Relaxed structures: I4/mmm Sr4As2O(101) on P42/mnm MgF2(100)

2 cells of Sr4As2O(101) on 6 of MgF2(100), with [1-1-1] along [001]; the film is strained by +3.3% and −2.0% in the plane and −0.2% along its normal. The learned potential PET-MAD placed the film on the substrate, for up to three pairs of terminations. DFT then relaxed up to 6 Å on each side of the interface, with the rest of the substrate held and the rest of the film rigid, and the same atoms of each slab alone.

The interface (20 As, 96 F, 48 Mg, 10 O and 40 Sr atoms), relaxed in r2SCAN+rVV10:
214
Lattice="-9.08 0 0 -3.0267 -9.1727 0 0 0 56" pbc="T T F"
F -9.081 -7.535 7.377
F -6.054 -7.535 7.377
F -3.028 -7.535 7.377
F -9.081 -2.948 7.377
F -6.054 -2.948 7.377
F -3.028 -2.948 7.377
Mg -10.594 -6.936 8.359
Mg -7.567 -6.936 8.359
Mg -4.541 -6.936 8.359
Mg -7.567 -2.35 8.359
Mg -4.541 -2.35 8.359
Mg -1.514 -2.35 8.359
F -9.08 -5.865 9.206
F -6.054 -5.865 9.206
F -3.027 -5.865 9.206
F -9.08 -1.279 9.206
F -6.054 -1.279 9.206
F -3.027 -1.279 9.206
F -10.594 -8.22 9.819
F -7.567 -8.22 9.819
F -4.541 -8.22 9.819
F -7.567 -3.634 9.819
F -4.541 -3.634 9.819
F -1.514 -3.634 9.819
Mg -9.081 -9.17 10.697
Mg -6.054 -9.17 10.697
Mg -3.028 -9.17 10.697
Mg -9.081 -4.583 10.697
Mg -6.054 -4.583 10.697
Mg -3.028 -4.583 10.697
F -10.594 -5.513 11.585
F -7.567 -5.513 11.585
F -4.54 -5.513 11.585
F -7.567 -0.927 11.585
F -4.54 -0.927 11.585
F -1.514 -0.927 11.585
F -9.08 -7.798 12.106
F -6.053 -7.798 12.106
F -3.027 -7.798 12.106
F -9.08 -3.212 12.106
F -6.053 -3.212 12.106
F -3.027 -3.212 12.106
Mg -10.593 -6.88 13.007
Mg -7.567 -6.88 13.007
Mg -4.54 -6.88 13.007
Mg -7.567 -2.293 13.007
Mg -4.54 -2.293 13.007
Mg -1.513 -2.293 13.007
F -9.08 -5.975 13.912
F -6.053 -5.975 13.912
F -3.027 -5.975 13.912
F -9.08 -1.388 13.912
F -6.053 -1.388 13.912
F -3.027 -1.388 13.912
F -10.593 -8.268 14.395
F -7.567 -8.268 14.395
F -4.54 -8.268 14.395
F -7.567 -3.682 14.395
F -4.54 -3.682 14.395
F -1.513 -3.682 14.395
Mg -9.08 -4.586 15.3
Mg -6.053 -4.586 15.3
Mg -3.027 -4.586 15.3
Mg -6.053 0 15.3
Mg -3.027 0 15.3
Mg 0 0 15.3
F -10.593 -5.491 16.205
F -7.567 -5.491 16.205
F -4.54 -5.491 16.205
F -7.567 -0.905 16.205
F -4.54 -0.905 16.205
F -1.513 -0.905 16.205
F -9.08 -7.784 16.688
F -6.053 -7.784 16.688
F -3.027 -7.784 16.688
F -9.08 -3.198 16.688
F -6.053 -3.198 16.688
F -3.027 -3.198 16.688
Mg -10.593 -6.88 17.593
Mg -7.567 -6.88 17.593
Mg -4.54 -6.88 17.593
Mg -7.567 -2.293 17.593
Mg -4.54 -2.293 17.593
Mg -1.513 -2.293 17.593
F -9.08 -5.975 18.498
F -6.053 -5.975 18.498
F -3.027 -5.975 18.498
F -9.08 -1.388 18.498
F -6.053 -1.388 18.498
F -3.027 -1.388 18.498
F -10.593 -8.268 18.981
F -7.567 -8.268 18.981
F -4.54 -8.268 18.981
F -7.567 -3.682 18.981
F -4.54 -3.682 18.981
F -1.513 -3.682 18.981
Mg -9.08 -4.586 19.886
Mg -6.053 -4.586 19.886
Mg -3.027 -4.586 19.886
Mg -6.053 0 19.886
Mg -3.027 0 19.886
Mg 0 0 19.886
F -7.557 -0.941 20.712
F -10.608 -5.513 20.793
F -7.564 -5.546 20.757
F -4.532 -5.522 20.792
F -4.544 -0.932 20.761
F -1.508 -0.924 20.767
F -6.05 -7.845 21.322
F -3.006 -7.81 21.35
F -9.076 -3.226 21.341
F -3.003 -3.203 21.297
F -9.117 -7.862 21.371
F -6.066 -3.256 21.364
Mg -7.574 -6.949 22.186
Mg -4.528 -6.914 22.23
Mg -4.506 -2.288 22.179
Mg -7.577 -2.205 22.161
Mg -1.486 -2.24 22.241
Mg -10.638 -6.823 22.27
F -9.05 -5.882 22.943
F -6.066 -5.946 22.979
F -6.03 -1.298 23.003
F -3.026 -1.308 23.037
F -9.013 -1.192 22.985
F -3.115 -5.925 23.209
F -4.561 -8.246 23.702
F -1.603 -3.595 23.676
F -7.66 -3.453 23.689
F -4.568 -3.537 23.695
F -10.512 -8.126 23.785
F -7.512 -8.097 23.838
Mg -6.157 -4.549 24.215
Mg -9.184 -4.59 24.346
Mg -5.985 -0.032 24.462
Mg -12.047 -9.046 24.661
Mg -2.789 -0.29 24.676
Mg -3.103 -4.551 24.917
F -10.511 -5.638 25.228
F -7.655 -5.404 25.195
F -1.192 -1.256 25.172
F -4.5 -0.959 25.285
F -7.419 -0.969 25.433
F -5 -5.008 25.618
Sr -6.606 -6.658 26.958
Sr -5.319 -2.339 27.066
As -3.918 -7.945 27.17
As -2.557 -3.362 27.389
Sr -9.013 -1.697 27.412
Sr -10.366 -6.233 27.564
As -8.63 -8.771 28.469
As -7.233 -4.256 28.663
Sr -2.739 -0.596 29.425
Sr -4.232 -5.197 29.512
O -9.42 -1.376 29.942
Sr -11.452 -8.357 29.97
O -10.893 -5.987 29.994
Sr -9.993 -3.72 30.043
Sr -8.092 -6.69 30.907
Sr -6.591 -2.141 30.978
As -5.152 -7.477 31.787
As -3.656 -2.887 31.818
Sr -2.327 -5.828 32.379
Sr -0.814 -1.242 32.379
As -10.094 -8.732 33.018
As -8.58 -4.146 33.018
Sr -5.652 -4.897 33.889
Sr -4.138 -0.31 33.889
Sr -3.758 -7.935 34.695
O -3.004 -5.64 34.694
Sr -2.244 -3.349 34.695
O -1.49 -1.054 34.694
Sr -9.43 -6.381 35.5
Sr -7.917 -1.795 35.5
As -6.502 -7.139 36.373
As -4.988 -2.552 36.373
Sr -3.675 -5.457 37.011
Sr -2.162 -0.871 37.011
As -11.441 -8.361 37.65
As -9.928 -3.775 37.65
Sr -8.513 -9.112 38.52
Sr -7 -4.525 38.52
Sr -5.106 -7.564 39.326
O -4.352 -5.269 39.326
Sr -3.592 -2.978 39.326
O -2.838 -0.682 39.326
Sr -10.778 -6.01 40.132
Sr -9.265 -1.424 40.132
As -7.849 -6.767 41.005
As -6.336 -2.181 41.005
Sr -5.023 -5.086 41.642
Sr -3.509 -0.499 41.642
As -3.709 -7.99 42.282
As -2.196 -3.403 42.282
Sr -9.861 -8.74 43.152
Sr -8.347 -4.154 43.152
Sr -6.515 -7.177 43.935
O -5.813 -4.87 43.926
Sr -5.002 -2.591 43.935
O -4.3 -0.284 43.926
Sr -3.069 -5.62 44.685
Sr -1.556 -1.033 44.685
As -9.205 -6.398 45.617
As -7.692 -1.811 45.617
Sr -6.183 -4.77 46.356
Sr -4.67 -0.184 46.356
As -5.055 -7.673 46.741
As -3.542 -3.087 46.741
Sr -11.059 -8.341 47.331
Sr -9.546 -3.754 47.331
O -9.015 -8.982 48.402
O -7.502 -4.396 48.402
Sr -7.662 -6.86 48.596
Sr -6.149 -2.273 48.596

The strained slab of I4/mmm Sr4As2O(101) alone (20 As, 10 O and 40 Sr atoms), relaxed in r2SCAN+rVV10:
70
Lattice="-9.08 0 0 -3.0267 -9.1727 0 0 0 35.84" pbc="T T F"
Sr -6.669 -7.072 7.071
Sr -5.154 -2.485 7.07
As -3.956 -7.822 7.723
Sr -10.414 -6.147 7.739
As -2.442 -3.236 7.723
Sr -8.9 -1.56 7.739
As -8.714 -8.979 8.52
As -7.2 -4.391 8.519
Sr -4.289 -5.238 9.678
Sr -2.774 -0.653 9.677
O -10.597 -6.041 10.212
O -9.085 -1.454 10.211
Sr -11.41 -8.322 10.26
Sr -9.894 -3.737 10.26
Sr -8.123 -6.74 11.047
Sr -6.609 -2.151 11.046
As -5.123 -7.493 12.011
As -3.609 -2.907 12.011
Sr -2.254 -5.838 12.575
Sr -0.74 -1.251 12.575
As -10.02 -8.742 13.214
As -8.507 -4.155 13.214
Sr -5.578 -4.906 14.084
Sr -4.065 -0.32 14.084
Sr -3.684 -7.944 14.89
O -2.93 -5.649 14.89
Sr -2.171 -3.358 14.89
O -1.417 -1.063 14.89
Sr -9.357 -6.391 15.696
Sr -7.843 -1.804 15.696
As -6.428 -7.148 16.569
As -4.915 -2.562 16.569
Sr -3.601 -5.466 17.206
Sr -2.088 -0.88 17.206
As -11.368 -8.37 17.845
As -9.854 -3.784 17.845
Sr -8.439 -9.121 18.716
Sr -6.926 -4.535 18.716
Sr -5.032 -7.573 19.522
O -4.278 -5.278 19.521
Sr -3.519 -2.987 19.522
O -2.765 -0.691 19.521
Sr -10.705 -6.019 20.328
Sr -9.191 -1.433 20.328
As -7.776 -6.777 21.2
As -6.263 -2.19 21.2
Sr -4.949 -5.095 21.838
Sr -3.436 -0.509 21.838
As -3.636 -7.999 22.477
As -2.122 -3.413 22.477
Sr -9.787 -8.749 23.347
Sr -8.274 -4.163 23.347
Sr -6.441 -7.186 24.131
O -5.739 -4.88 24.122
Sr -4.928 -2.6 24.131
O -4.226 -0.293 24.122
Sr -2.995 -5.629 24.88
Sr -1.482 -1.042 24.88
As -9.132 -6.407 25.812
As -7.618 -1.821 25.812
Sr -6.11 -4.779 26.551
Sr -4.596 -0.193 26.551
As -4.981 -7.682 26.936
As -3.468 -3.096 26.936
Sr -10.985 -8.35 27.526
Sr -9.472 -3.763 27.526
O -8.941 -8.991 28.597
O -7.428 -4.405 28.597
Sr -7.589 -6.869 28.791
Sr -6.075 -2.283 28.791

The interface (20 As, 96 F, 48 Mg, 10 O and 40 Sr atoms), relaxed in r2SCAN+rVV10:
214
Lattice="-9.08 0 0 -3.0267 -9.1727 0 0 0 56" pbc="T T F"
F -9.081 -7.535 7.339
F -6.054 -7.535 7.339
F -3.028 -7.535 7.339
F -9.081 -2.948 7.339
F -6.054 -2.948 7.339
F -3.028 -2.948 7.339
Mg -10.594 -6.936 8.322
Mg -7.567 -6.936 8.322
Mg -4.541 -6.936 8.322
Mg -7.567 -2.35 8.322
Mg -4.541 -2.35 8.322
Mg -1.514 -2.35 8.322
F -9.08 -5.865 9.168
F -6.054 -5.865 9.168
F -3.027 -5.865 9.168
F -9.08 -1.279 9.168
F -6.054 -1.279 9.168
F -3.027 -1.279 9.168
F -10.594 -8.22 9.781
F -7.567 -8.22 9.781
F -4.541 -8.22 9.781
F -7.567 -3.634 9.781
F -4.541 -3.634 9.781
F -1.514 -3.634 9.781
Mg -9.081 -9.17 10.659
Mg -6.054 -9.17 10.659
Mg -3.028 -9.17 10.659
Mg -9.081 -4.583 10.659
Mg -6.054 -4.583 10.659
Mg -3.028 -4.583 10.659
F -10.594 -5.513 11.548
F -7.567 -5.513 11.548
F -4.54 -5.513 11.548
F -7.567 -0.927 11.548
F -4.54 -0.927 11.548
F -1.514 -0.927 11.548
F -9.08 -7.798 12.069
F -6.053 -7.798 12.069
F -3.027 -7.798 12.069
F -9.08 -3.212 12.069
F -6.053 -3.212 12.069
F -3.027 -3.212 12.069
Mg -10.593 -6.88 12.969
Mg -7.567 -6.88 12.969
Mg -4.54 -6.88 12.969
Mg -7.567 -2.293 12.969
Mg -4.54 -2.293 12.969
Mg -1.513 -2.293 12.969
F -9.08 -5.975 13.874
F -6.053 -5.975 13.874
F -3.027 -5.975 13.874
F -9.08 -1.388 13.874
F -6.053 -1.388 13.874
F -3.027 -1.388 13.874
F -10.593 -8.268 14.357
F -7.567 -8.268 14.357
F -4.54 -8.268 14.357
F -7.567 -3.682 14.357
F -4.54 -3.682 14.357
F -1.513 -3.682 14.357
Mg -9.08 -4.586 15.262
Mg -6.053 -4.586 15.262
Mg -3.027 -4.586 15.262
Mg -6.053 0 15.262
Mg -3.027 0 15.262
Mg 0 0 15.262
F -10.593 -5.491 16.167
F -7.567 -5.491 16.167
F -4.54 -5.491 16.167
F -7.567 -0.905 16.167
F -4.54 -0.905 16.167
F -1.513 -0.905 16.167
F -9.08 -7.784 16.651
F -6.053 -7.784 16.651
F -3.027 -7.784 16.651
F -9.08 -3.198 16.651
F -6.053 -3.198 16.651
F -3.027 -3.198 16.651
Mg -10.593 -6.88 17.555
Mg -7.567 -6.88 17.555
Mg -4.54 -6.88 17.555
Mg -7.567 -2.293 17.555
Mg -4.54 -2.293 17.555
Mg -1.513 -2.293 17.555
F -9.08 -5.975 18.46
F -6.053 -5.975 18.46
F -3.027 -5.975 18.46
F -9.08 -1.388 18.46
F -6.053 -1.388 18.46
F -3.027 -1.388 18.46
F -10.593 -8.268 18.944
F -7.567 -8.268 18.944
F -4.54 -8.268 18.944
F -7.567 -3.682 18.944
F -4.54 -3.682 18.944
F -1.513 -3.682 18.944
Mg -9.08 -4.586 19.849
Mg -6.053 -4.586 19.849
Mg -3.027 -4.586 19.849
Mg -6.053 0 19.849
Mg -3.027 0 19.849
Mg 0 0 19.849
F -10.571 -5.523 20.735
F -7.566 -5.509 20.723
F -4.56 -5.542 20.697
F -7.563 -0.953 20.746
F -4.535 -0.944 20.693
F -1.517 -0.905 20.774
F -9.084 -7.814 21.307
F -6.071 -7.829 21.279
F -2.993 -7.849 21.306
F -6.073 -3.264 21.296
F -9.092 -3.216 21.323
F -2.977 -3.245 21.329
Mg -4.542 -6.941 22.121
Mg -7.572 -6.828 22.143
Mg -4.534 -2.299 22.071
Mg -10.566 -6.833 22.223
Mg -7.585 -2.317 22.232
Mg -1.468 -2.207 22.253
F -3.102 -5.84 22.792
F -6.007 -1.346 22.933
F -6.022 -5.932 23.002
F -3.101 -1.302 23.008
F -9.003 -5.878 23.076
F -9.016 -1.265 23.104
F -7.551 -8.168 23.569
F -4.579 -3.514 23.617
F -10.575 -8.179 23.705
F -1.464 -3.505 23.745
F -4.534 -8.083 23.772
F -7.549 -3.598 23.791
Mg -3.012 -4.555 24.174
Mg -6.037 -0.059 24.306
Mg -6.005 -4.67 24.444
Mg -6.075 -9.161 24.462
Mg -12.025 -9.131 24.764
F -10.771 -5.797 24.838
Mg -9.136 -4.673 24.842
F -1.602 -1.015 25.124
F -4.36 -5.257 25.341
F -7.287 -1.069 25.35
F -7.387 -5.436 25.533
F -4.635 -0.346 25.593
O -11.921 -8.646 26.689
O -9.687 -4.22 26.723
Sr -2.561 -6.345 26.941
Sr -0.662 -1.874 27.088
Sr -6.071 -0.468 27.839
Sr -7.711 -5.058 28.006
As -3.218 -1.155 28.917
As -4.792 -5.646 29.002
Sr -3.544 -8.553 29.16
Sr -1.967 -4.039 29.224
As -9.654 -6.992 29.667
As -8.073 -2.306 29.754
Sr -6.75 -7.712 30.794
Sr -5.228 -3.079 30.794
O -3.783 -8.508 31.606
Sr -3.214 -6.169 31.611
O -2.2 -3.946 31.607
Sr -1.667 -1.576 31.592
Sr -8.925 -4.598 32.361
Sr -7.412 -0.011 32.361
As -5.996 -5.355 33.234
As -4.483 -0.769 33.234
Sr -4.683 -8.26 33.872
Sr -3.17 -3.673 33.872
As -10.936 -6.577 34.511
As -9.423 -1.991 34.511
Sr -8.008 -7.328 35.381
Sr -6.494 -2.741 35.381
O -5.36 -8.071 36.187
Sr -4.601 -5.78 36.187
O -3.846 -3.485 36.187
Sr -3.087 -1.194 36.187
Sr -11.786 -8.813 36.993
Sr -10.273 -4.226 36.993
As -7.344 -4.984 37.866
As -5.831 -0.397 37.866
Sr -6.031 -7.888 38.503
Sr -4.518 -3.302 38.503
As -3.204 -6.206 39.142
As -1.691 -1.62 39.142
Sr -9.356 -6.957 40.013
Sr -7.842 -2.37 40.013
O -6.708 -7.7 40.819
Sr -5.949 -5.409 40.819
O -5.194 -3.113 40.819
Sr -4.435 -0.823 40.819
Sr -4.054 -8.441 41.625
Sr -2.541 -3.855 41.625
As -8.692 -4.612 42.497
As -7.179 -0.026 42.497
Sr -7.379 -7.517 43.135
Sr -5.866 -2.931 43.135
As -4.552 -5.835 43.774
As -3.039 -1.248 43.774
Sr -10.606 -6.606 44.682
Sr -9.093 -2.02 44.682
O -8.147 -7.302 45.504
Sr -7.325 -5.023 45.453
O -6.634 -2.716 45.504
Sr -5.812 -0.437 45.453
Sr -5.369 -8.101 46.054
Sr -3.856 -3.515 46.054
As -11.535 -8.936 47.193
As -10.021 -4.35 47.193
Sr -8.336 -7.203 48.003
As -5.717 -5.527 48.007
Sr -6.823 -2.616 48.003
As -4.203 -0.941 48.007
Sr -3 -6.256 48.673
Sr -1.487 -1.669 48.673

The strained slab of I4/mmm Sr4As2O(101) alone (20 As, 10 O and 40 Sr atoms), relaxed in r2SCAN+rVV10:
70
Lattice="-9.08 0 0 -3.0267 -9.1727 0 0 0 35.84" pbc="T T F"
Sr -11.031 -6.526 7.067
Sr -9.518 -1.94 7.067
O -11.2 -8.99 7.211
O -9.687 -4.403 7.211
Sr -7.652 -5.029 8.337
Sr -6.138 -0.443 8.337
As -4.594 -5.712 8.886
As -3.08 -1.125 8.886
Sr -3.473 -8.607 9.265
Sr -1.961 -4.021 9.265
As -9.519 -6.974 10.013
As -8.006 -2.388 10.013
Sr -6.571 -7.757 10.951
Sr -5.058 -3.171 10.951
O -3.846 -8.504 11.692
Sr -3.135 -6.199 11.684
O -2.333 -3.917 11.692
Sr -1.622 -1.613 11.684
Sr -8.863 -4.631 12.483
Sr -7.35 -0.045 12.483
As -5.934 -5.389 13.356
As -4.421 -0.802 13.356
Sr -4.621 -8.293 13.993
Sr -3.108 -3.707 13.993
As -10.874 -6.611 14.632
As -9.361 -2.025 14.632
Sr -7.946 -7.361 15.503
Sr -6.432 -2.775 15.503
O -5.298 -8.105 16.308
Sr -4.538 -5.814 16.309
O -3.784 -3.518 16.308
Sr -3.025 -1.227 16.309
Sr -11.724 -8.846 17.114
Sr -10.211 -4.26 17.114
As -7.282 -5.017 17.987
As -5.769 -0.431 17.987
Sr -5.969 -7.922 18.625
Sr -4.456 -3.336 18.625
As -3.142 -6.239 19.264
As -1.629 -1.653 19.264
Sr -9.293 -6.99 20.134
Sr -7.78 -2.404 20.134
O -6.646 -7.733 20.94
Sr -5.886 -5.442 20.94
O -5.132 -3.147 20.94
Sr -4.373 -0.856 20.94
Sr -3.992 -8.475 21.746
Sr -2.479 -3.888 21.746
As -8.63 -4.646 22.619
As -7.117 -0.059 22.619
Sr -7.317 -7.551 23.257
Sr -5.803 -2.964 23.257
As -4.49 -5.868 23.895
As -2.977 -1.282 23.895
Sr -10.544 -6.64 24.804
Sr -9.031 -2.053 24.804
O -8.085 -7.336 25.625
Sr -7.263 -5.057 25.575
O -6.572 -2.749 25.625
Sr -5.75 -0.471 25.575
Sr -5.307 -8.135 26.175
Sr -3.794 -3.548 26.175
As -11.473 -8.97 27.314
As -9.959 -4.383 27.314
Sr -8.274 -7.236 28.124
As -5.655 -5.561 28.129
Sr -6.761 -2.65 28.124
As -4.141 -0.974 28.129
Sr -2.938 -6.289 28.794
Sr -1.425 -1.703 28.794
